Relaxed structures from a DFT study of Cu on Zn's site next to a vacancy of O in ZnO (P63mc)

They can include metastable forms, forms that only their symmetry keeps from distorting, and reference structures, such as a clean host or a free molecule. Many lattices were held, and may come from another functional. Learned potentials proposed many of the starting structures, and made any amorphous part.

A supercell with the defect (1 Cu, 69 O and 69 Zn atoms, charge -1), relaxed in r2SCAN:
139
Lattice="0 11.2078 -5.2115 8.0885 -8.4059 -5.2115 -8.0885 -8.4059 -5.2115" pbc="T T T"
O 0 -3.705 -13.669
O 0.001 -9.34 -13.649
Zn 0.001 -7.465 -13.023
Zn -1.592 -4.649 -12.988
Zn 1.592 -4.648 -12.988
Zn -3.214 -1.872 -13.013
Zn 3.216 -1.872 -13.014
Zn 0 -1.923 -12.749
O 0.001 -13.079 -11.076
O -1.611 -10.294 -11.033
O 1.612 -10.294 -11.032
O -3.206 -7.456 -11.037
O 0 -7.476 -11.045
O 3.206 -7.456 -11.037
O -1.57 -4.604 -11.037
O 1.57 -4.604 -11.037
O -3.198 -1.844 -11.036
O 3.199 -1.844 -11.038
O -1.596 0.839 -11.026
O 1.596 0.839 -11.027
O -4.855 0.935 -11.049
O 4.854 0.935 -11.05
Cu 0 -3.201 -10.575
Zn -1.401 -1.107 -10.485
Zn 1.401 -1.107 -10.486
Zn 0 -14.93 -10.412
Zn -1.596 -12.166 -10.38
Zn 1.597 -12.165 -10.377
Zn 0 -9.336 -10.408
Zn -1.581 -6.454 -10.43
Zn 1.58 -6.454 -10.43
Zn -3.194 -3.724 -10.425
Zn 3.194 -3.724 -10.425
Zn -4.823 -0.935 -10.414
Zn 4.822 -0.935 -10.414
Zn -3.203 1.817 -10.424
Zn 0 1.833 -10.425
Zn 3.203 1.817 -10.424
Zn -6.472 1.873 -10.42
Zn 6.472 1.873 -10.42
O -6.47 -3.734 -8.453
O 0 -3.707 -8.492
O 6.471 -3.734 -8.453
O -1.615 -0.935 -8.477
O 1.616 -0.933 -8.477
O -1.621 4.674 -8.454
O 1.622 4.673 -8.454
O -1.561 -12.182 -8.406
O 1.563 -12.183 -8.403
O -3.218 -9.357 -8.437
O 3.219 -9.356 -8.437
O 0.001 -9.348 -8.428
O -4.849 -6.545 -8.445
O -1.616 -6.535 -8.441
O 1.616 -6.536 -8.441
O 4.85 -6.545 -8.446
O -3.249 -3.734 -8.436
O 3.25 -3.733 -8.437
O -4.863 -0.926 -8.433
O 4.864 -0.925 -8.434
O -6.476 1.883 -8.443
O -3.238 1.867 -8.442
O 0 1.874 -8.441
O 3.239 1.868 -8.442
O 6.477 1.883 -8.443
O -4.859 4.669 -8.449
O 4.86 4.669 -8.449
Zn -1.583 -4.64 -7.87
Zn 1.584 -4.64 -7.871
Zn -4.846 -10.278 -7.815
Zn -1.606 -10.309 -7.796
Zn 1.608 -10.308 -7.796
Zn 4.847 -10.278 -7.815
Zn -3.222 -7.478 -7.824
Zn 0 -7.472 -7.824
Zn 3.223 -7.478 -7.824
Zn -4.857 -4.673 -7.811
Zn 4.857 -4.673 -7.812
Zn -6.472 -1.872 -7.8
Zn -3.228 -1.857 -7.836
Zn 0.001 -1.88 -7.834
Zn 3.229 -1.857 -7.837
Zn 6.472 -1.872 -7.801
Zn -4.862 0.946 -7.807
Zn -1.617 0.918 -7.838
Zn 1.617 0.919 -7.838
Zn 4.863 0.946 -7.807
Zn -3.244 3.739 -7.824
Zn 0 3.743 -7.828
Zn 3.245 3.74 -7.824
Zn -1.627 6.542 -7.824
Zn 1.629 6.542 -7.825
O -6.476 -7.471 -5.85
O 6.476 -7.472 -5.85
O -1.622 -4.674 -5.86
O 1.622 -4.673 -5.859
O -3.229 -7.506 -5.838
O 0 -7.498 -5.835
O 3.23 -7.506 -5.838
O -4.865 -4.677 -5.828
O 4.866 -4.678 -5.83
O -3.245 -1.86 -5.844
O 0 -1.859 -5.84
O 3.245 -1.861 -5.844
O -1.627 0.94 -5.849
O 1.627 0.941 -5.848
O -3.249 3.748 -5.841
O 0 3.748 -5.845
O 3.249 3.748 -5.84
O -1.628 6.55 -5.842
O 1.628 6.551 -5.842
O 0 9.338 -5.844
Zn -4.849 -6.555 -5.214
Zn 4.849 -6.555 -5.214
Zn -1.619 -6.541 -5.229
Zn 1.619 -6.541 -5.229
Zn -3.239 -3.737 -5.226
Zn 0 -3.74 -5.239
Zn 3.24 -3.738 -5.227
Zn -4.867 -0.925 -5.209
Zn -1.623 -0.931 -5.22
Zn 1.624 -0.931 -5.22
Zn 4.868 -0.926 -5.209
Zn -3.251 1.877 -5.218
Zn 0 1.872 -5.233
Zn 3.251 1.877 -5.217
Zn -1.628 4.678 -5.222
Zn 1.629 4.678 -5.221
Zn 0 7.47 -5.206
O 0 1.865 -3.252
O -3.25 -3.74 -3.241
O 0.001 -3.742 -3.248
O 3.252 -3.74 -3.24
O -1.621 -0.941 -3.239
O 1.622 -0.94 -3.239
Zn 0 -1.877 -2.614
Zn -1.614 0.931 -2.615
Zn 1.615 0.931 -2.615
Zn 0 3.737 -2.62
